Relaxed surfaces of Ba4Sr4TaW3Zn4O24 (P-43m)

Miller indices refer to the conventional cell with roughly a = 8.0 Å. A slab's termination, or an adsorbate's site, needn't be the most stable one. Unless it was free, the lattice is the bulk crystal's, which may come from another functional.

A (110) slab (8 Ba, 48 O, 8 Sr, 2 Ta, 6 W and 8 Zn atoms), relaxed in r2SCAN with the first 32 atoms held:
80
Lattice="8.0421 0 0 0 11.3732 0 0 0 27.0895" pbc="T T F"
Ta 0 0 12.101
O 1.983 0 12.101
Zn 4.021 0 12.101
O 6.059 0 12.101
Sr 2 2.829 12.101
Ba 6.032 2.843 12.101
W 0 5.687 12.101
O 1.92 5.687 12.101
Zn 4.021 5.687 12.101
O 6.122 5.687 12.101
Sr 2 8.544 12.101
Ba 6.032 8.53 12.101
O 0 1.402 13.503
O 0 4.33 13.457
O 0 7.043 13.457
O 0 9.971 13.503
O 4.021 1.487 13.587
O 4.021 4.201 13.587
O 4.021 7.172 13.587
O 4.021 9.887 13.587
Ba 2.01 0 14.944
Sr 6.042 0 14.93
Zn 0 2.843 14.944
O 2.103 2.843 14.944
W 4.021 2.843 14.944
O 5.94 2.843 14.944
Ba 2.01 5.687 14.944
Zn 0 8.53 14.944
O 2.103 8.53 14.944
W 4.021 8.53 14.944
O 5.94 8.53 14.944
Sr 6.042 5.687 14.958
O 4.103 1.417 8.024
O 4.072 4.284 8.012
O 4.072 7.09 8.012
O 4.103 9.956 8.024
W 4.047 2.851 9.081
W 4.047 8.522 9.081
O 2.034 2.858 9.208
Ba 2.13 5.687 9.233
O 2.034 8.516 9.208
Ba 2.126 0 9.259
O 6.028 2.896 9.26
O 6.028 8.477 9.26
Sr 5.74 5.687 9.434
Sr 5.77 0 9.476
Zn 0.005 2.853 9.494
Zn 0.005 8.52 9.494
O 8.036 1.33 10.631
O 8.036 10.043 10.631
O 4.006 1.53 10.663
O 3.997 4.199 10.664
O 0.006 4.381 10.68
O 0.006 6.992 10.68
O 3.997 7.174 10.664
O 4.006 9.843 10.663
O 4.026 4.156 16.343
O 8.012 4.337 16.318
O 8.012 7.037 16.318
O 4.026 7.217 16.343
O 8.026 1.351 16.403
O 4.021 1.529 16.359
O 4.021 9.845 16.359
O 8.026 10.022 16.403
Zn 4.031 0 17.538
Sr 1.722 2.858 17.635
Zn 4.024 5.687 17.572
Sr 1.722 8.515 17.635
O 2.015 0 17.79
O 6.046 0 17.826
Ba 6.146 2.853 17.848
O 2.073 5.687 17.776
O 5.98 5.687 17.833
Ba 6.146 8.52 17.848
W 0.027 0 17.975
Ta 0.022 5.687 17.966
O 0.072 4.162 19.004
O 0.072 7.211 19.004
O 0.056 1.412 19.057
O 0.056 9.961 19.057

A (111) slab (12 Ba, 72 O, 12 Sr, 3 Ta, 9 W and 12 Zn atoms), relaxed in r2SCAN with the first 44 atoms held:
120
Lattice="11.3732 0 0 5.6866 9.8495 0 0 0 29.7293" pbc="T T F"
Zn 0 0 12.543
Zn 5.687 0 12.543
Zn 2.843 4.925 12.543
Zn 8.53 4.925 12.543
Ba 2.844 1.642 13.704
Ba 8.53 1.642 13.704
O 5.687 1.664 13.72
O 4.285 4.093 13.72
O 7.089 4.093 13.72
Ba 5.687 6.566 13.704
Ba 11.373 6.566 13.704
O 11.373 1.716 13.756
O 10.017 4.066 13.757
O 12.73 4.066 13.757
O 8.53 6.641 13.757
O 14.217 6.641 13.757
O 7.172 8.992 13.756
O 9.887 8.991 13.757
O 12.86 8.991 13.757
O 15.574 8.992 13.756
Ta 5.687 3.283 14.865
W 11.373 3.283 14.865
W 8.53 8.208 14.865
W 14.217 8.208 14.865
Sr 0 0 16.043
Sr 5.687 0.017 16.02
O 4.285 2.474 16.009
O 7.089 2.474 16.009
O 10.017 2.5 15.972
O 12.73 2.5 15.972
Sr 2.858 4.916 16.02
O 5.687 4.902 16.009
Sr 8.516 4.916 16.02
O 11.373 4.851 15.973
O 7.173 7.425 15.972
O 9.887 7.424 15.973
O 12.859 7.424 15.973
O 15.573 7.425 15.972
O 8.53 9.774 15.972
O 14.217 9.774 15.972
Zn 2.843 1.642 17.186
Zn 8.53 1.642 17.186
Zn 5.687 6.566 17.186
Zn 11.373 6.566 17.186
Zn 14.304 8.258 8.51
Zn 5.759 3.325 8.553
O 8.656 0.201 8.85
O 7.317 2.434 8.874
O 5.767 5.12 8.874
O 4.502 7.396 8.85
Ba 0.12 0.069 9.025
Ba 8.683 5.013 9.021
O 4.239 2.447 9.081
Ba 14.123 4.878 9.101
O 12.807 7.394 9.081
Ba 11.286 9.791 9.101
O 2.893 0.098 9.188
O 1.531 2.456 9.188
O 11.422 4.961 9.195
O 10.007 7.411 9.195
O 10.012 2.486 9.328
O 7.159 7.428 9.328
W 8.599 1.674 10.148
W 5.749 6.609 10.148
W 2.813 1.624 10.189
Ta 11.359 6.558 10.191
O 7.15 0.799 11.163
O 4.266 5.793 11.163
O 9.815 0.748 11.297
O 1.475 0.852 11.331
O 4.252 0.899 11.349
O 2.905 3.233 11.349
O 8.383 3.174 11.291
Sr 11.435 3.356 11.286
O 6.94 5.673 11.291
O 5.555 8.125 11.297
Sr 8.623 8.225 11.286
O 9.954 5.747 11.369
O 12.816 5.787 11.413
O 11.42 8.206 11.413
Sr 5.64 3.256 11.61
Sr 14.177 8.185 11.592
Ba 11.37 3.315 18.244
Ba 8.556 8.189 18.244
O 1.393 0.804 18.276
O 12.874 5.722 18.32
O 11.392 8.288 18.32
O 4.258 0.699 18.408
O 7.007 0.855 18.425
O 9.986 0.856 18.45
O 2.734 3.337 18.408
Ba 5.642 3.258 18.365
O 8.594 3.405 18.428
O 4.244 5.641 18.425
O 7.246 5.74 18.428
O 5.734 8.221 18.45
Ba 14.263 8.235 18.364
O 9.95 5.745 18.813
Ta 0.019 0.011 19.615
W 5.73 0.005 19.593
W 2.87 4.959 19.593
W 8.4 4.85 19.68
Sr 2.894 1.671 20.376
Sr 11.665 6.735 20.397
Sr 8.48 1.54 20.474
O 6.986 4.033 20.47
O 14.3 6.537 20.515
Sr 5.574 6.574 20.474
O 12.811 9.116 20.515
O 5.475 1.459 20.625
O 4.001 4.012 20.625
O 11.596 1.677 20.677
O 12.682 4.422 20.669
O 10.17 8.772 20.669
O 15.764 9.102 20.679
O 7.25 9.204 20.677
O 9.566 3.903 20.945
O 8.163 6.333 20.945
Zn 11.287 3.388 21.295
Zn 8.578 8.081 21.295

A (210) slab (12 Ba, 72 O, 12 Sr, 3 Ta, 9 W and 12 Zn atoms), relaxed in r2SCAN with the first 52 atoms held:
120
Lattice="8.0421 0 0 0 17.9827 0 0 0 28.3349" pbc="T T F"
O 4.021 0.859 12.274
O 0 9.849 12.273
O 0 0.94 12.437
Zn 0 5.395 12.355
O 2.103 5.395 12.355
W 4.021 5.395 12.355
O 5.94 5.395 12.355
O 4.021 9.931 12.436
Ta 0 14.386 12.355
O 1.983 14.386 12.355
Zn 4.021 14.386 12.355
O 6.059 14.386 12.355
O 4.021 3.678 13.214
O 0 12.613 13.242
Sr 2 17.07 13.25
O 0 3.514 13.295
Ba 2.01 8.092 13.254
Sr 6.042 8.088 13.268
O 4.021 12.506 13.295
Ba 6.032 17.083 13.254
O 4.021 6.253 14.071
O 0 15.273 14.129
W 0 1.798 14.153
O 1.92 1.798 14.153
Zn 4.021 1.798 14.153
O 6.122 1.798 14.153
O 0 6.306 14.178
Zn 0 10.79 14.153
O 2.103 10.79 14.153
W 4.021 10.79 14.153
O 5.94 10.79 14.153
O 4.021 15.326 14.236
O 0 0.082 15.011
O 4.021 9.074 15.011
Sr 6.042 13.492 15.039
Sr 2 4.509 15.057
Ba 6.032 4.496 15.053
O 0 8.967 15.065
Ba 2.01 13.487 15.052
O 4.021 17.901 15.093
O 0 2.656 15.869
O 4.021 11.648 15.87
O 4.021 2.738 16.033
Ta 0 7.193 15.952
O 1.983 7.193 15.952
Zn 4.021 7.193 15.952
O 6.059 7.193 15.952
O 0 11.73 16.034
Zn 0 16.184 15.952
O 2.103 16.184 15.952
W 4.021 16.184 15.952
O 5.94 16.184 15.952
O 3.988 12.411 7.047
W 3.994 12.346 8.771
O 5.95 12.746 8.849
O 2.083 12.62 8.93
O 0.066 7.805 9.02
Zn 7.961 12.409 8.987
O 4.113 16.89 9.001
O 4.051 10.716 9.565
O 0.007 10.64 9.709
Ba 2.063 15.268 9.714
O 4.071 1.726 9.788
Ba 6.172 6.178 9.778
Sr 5.881 15.237 9.936
Sr 1.833 6.336 10.038
O 4.032 13.674 10.207
W 4.023 0.039 10.418
O 2.018 0.03 10.496
O 0.055 4.588 10.485
W 8.029 8.945 10.453
O 6.043 0.051 10.565
O 4.007 4.599 10.631
O 1.941 8.892 10.604
O 6.11 8.853 10.591
O 8.029 13.554 10.554
Zn 4.013 9.024 10.67
Zn 8.032 17.916 10.767
Ba 2.004 2.74 11.319
O 4.015 7.116 11.416
O 8.035 16.104 11.356
Sr 5.81 2.631 11.515
Sr 1.873 11.585 11.48
Ba 6.057 11.63 11.478
O 3.992 16.32 11.547
O 8.026 7.285 11.572
Sr 5.899 1.184 16.682
Sr 1.844 9.836 16.691
Ba 2.071 1.017 16.82
O 3.977 5.257 16.787
O 8.012 14.331 16.827
O 0.017 5.421 16.943
Ba 6.029 9.798 16.94
O 4.01 14.506 16.937
Zn 4.025 12.625 17.51
Zn 8.039 3.586 17.637
O 5.957 3.662 17.707
O 8.021 7.996 17.737
O 2.101 3.619 17.802
O 2.033 12.61 17.759
O 6.032 12.571 17.795
O 4.014 17.011 17.756
W 4.014 3.668 17.892
O 4.065 8.021 17.861
W 0.023 12.483 17.862
O 0.003 16.959 18.048
Sr 5.879 6.311 18.266
Sr 1.834 15.163 18.339
Ba 2.13 6.473 18.529
O 4.111 1.882 18.573
O 0.078 10.859 18.565
Ba 6.103 15.146 18.56
O 7.96 1.77 18.66
O 4.106 4.748 19.346
O 0.065 13.644 19.303
Zn 4.19 0.167 19.351
Ta 7.903 0.152 19.48
O 2.101 17.626 19.69
O 6.11 17.782 19.911
O 1.205 17.846 20.88

A (211) slab (16 Ba, 96 O, 16 Sr, 4 Ta, 12 W and 16 Zn atoms), relaxed in r2SCAN with the first 68 atoms held:
160
Lattice="11.3732 0 0 0 13.9293 0 0 0 30.5001" pbc="T T F"
O 1.486 3.535 12.751
O 4.2 3.535 12.75
O 7.173 3.535 12.75
O 9.887 3.535 12.751
O 1.402 10.431 12.799
O 4.33 10.394 12.825
O 7.043 10.394 12.825
O 9.971 10.431 12.799
O 2.843 5.751 13.533
O 8.53 5.751 13.533
Zn 0 2.322 13.608
Zn 5.687 2.322 13.608
Sr 0 5.821 13.608
Sr 5.687 5.798 13.625
Ta 0 9.286 13.608
W 5.687 9.286 13.608
Ba 0 12.768 13.608
Ba 5.687 12.769 13.608
O 2.843 12.822 13.684
O 8.53 12.822 13.684
O 1.402 8.141 14.418
O 9.971 8.141 14.418
O 4.33 8.179 14.392
O 7.043 8.179 14.392
O 1.486 1.108 14.466
O 4.2 1.108 14.467
O 7.173 1.108 14.467
O 9.887 1.108 14.466
O 0 10.431 15.227
Sr 2.829 10.441 15.242
O 5.687 10.395 15.176
Sr 8.544 10.441 15.242
W 2.843 0 15.25
W 8.53 0 15.25
O 0 3.535 15.324
Ba 2.844 3.482 15.25
O 5.687 3.498 15.273
Ba 8.53 3.482 15.25
Zn 2.843 6.965 15.25
Zn 8.53 6.965 15.25
O 1.487 12.822 16.033
O 4.201 12.821 16.034
O 7.172 12.821 16.034
O 9.887 12.822 16.033
O 1.357 5.751 16.108
O 4.285 5.788 16.082
O 7.089 5.788 16.082
O 10.017 5.751 16.108
O 2.843 1.108 16.817
O 8.53 1.108 16.817
Sr 0 1.155 16.908
Sr 5.687 1.178 16.892
W 0 4.643 16.892
Ta 5.687 4.643 16.892
Ba 0 8.126 16.891
Ba 5.687 8.125 16.892
Zn 0 11.608 16.892
Zn 5.687 11.608 16.892
O 2.843 8.179 16.967
O 8.53 8.179 16.967
O 1.357 3.535 17.675
O 4.285 3.498 17.701
O 7.089 3.498 17.701
O 10.017 3.535 17.675
O 4.201 10.395 17.75
O 7.172 10.395 17.75
O 1.487 10.394 17.75
O 9.887 10.394 17.75
O 8.392 8.386 6.858
W 8.549 8.409 8.564
Ba 8.522 12.893 8.713
Ba 2.889 12.851 8.765
O 9.414 10.208 8.877
O 5.629 12.512 8.86
O 0.116 12.628 8.868
O 9.996 7.505 9.123
O 7.033 7.661 9.238
O 9.996 0.988 9.522
O 4.28 1.016 9.565
O 7.125 1.02 9.575
O 1.362 1.062 9.571
O 8.097 10.054 9.571
W 0.018 0.016 10.197
Ta 5.707 13.907 10.217
Ba 5.689 3.304 10.254
Ba 11.368 3.367 10.298
O 2.861 10.51 10.259
O 2.844 3.546 10.446
O 8.546 3.529 10.426
Sr 0.179 10.695 10.54
Sr 5.505 10.666 10.525
Zn 5.787 6.84 10.576
Zn 11.277 6.838 10.569
O 9.962 12.652 11.028
O 1.442 5.802 11.149
O 7.112 12.596 11.095
O 4.246 5.817 11.153
O 4.264 12.767 11.247
O 1.35 12.859 11.218
O 7.135 5.728 11.288
O 9.936 5.728 11.303
Sr 2.89 1.119 11.847
Sr 8.542 1.161 11.828
O 0.009 8.29 11.841
O 5.709 1.085 11.939
O 11.26 1.093 11.865
W 2.852 4.611 11.915
W 8.526 4.568 11.92
Ba 2.826 8.137 11.949
O 5.676 8.263 11.938
Zn 2.819 11.62 11.953
Ba 8.538 8.025 12.09
Zn 8.557 11.689 12.063
Sr 8.49 5.643 18.349
Sr 2.856 5.735 18.371
Ba 2.821 12.842 18.416
Ba 8.533 12.814 18.395
Zn 2.798 2.31 18.479
O 11.293 5.745 18.5
W 2.836 9.294 18.533
Zn 8.533 2.352 18.56
O 5.764 5.765 18.557
W 8.526 9.21 18.573
O 0.136 12.763 18.7
O 5.701 12.76 18.696
O 6.907 1.106 19.337
O 1.497 8.212 19.273
O 9.874 0.928 19.378
O 7.161 8.125 19.36
O 9.961 8.198 19.39
O 4.292 8.426 19.362
O 1.314 1.31 19.512
O 4.19 0.944 19.609
Sr 0.017 10.526 19.856
Sr 5.726 10.548 19.875
Zn 0.191 7.002 19.989
Zn 5.448 7.031 19.977
O 2.9 3.72 20.064
O 8.419 10.38 20.125
O 2.68 10.495 20.112
Ba 5.795 3.548 20.24
W 5.691 0.023 20.317
O 8.493 3.512 20.251
Ba 11.211 3.518 20.312
Ta 0.036 0.062 20.375
O 4.122 6.031 20.936
O 1.352 5.907 21.047
O 7.319 13.052 21.048
O 10.438 12.398 21.172
O 4.7 12.507 21.16
Zn 2.923 11.925 21.312
Zn 8.7 11.85 21.294
O 1.699 13.286 21.311
Sr 8.494 1.36 21.479
W 2.822 4.731 21.572
O 5.696 1.185 21.735
O 10.916 1.25 21.75
Sr 2.851 1.519 21.758
O 1.593 3.655 22.397
O 4.156 3.908 22.475
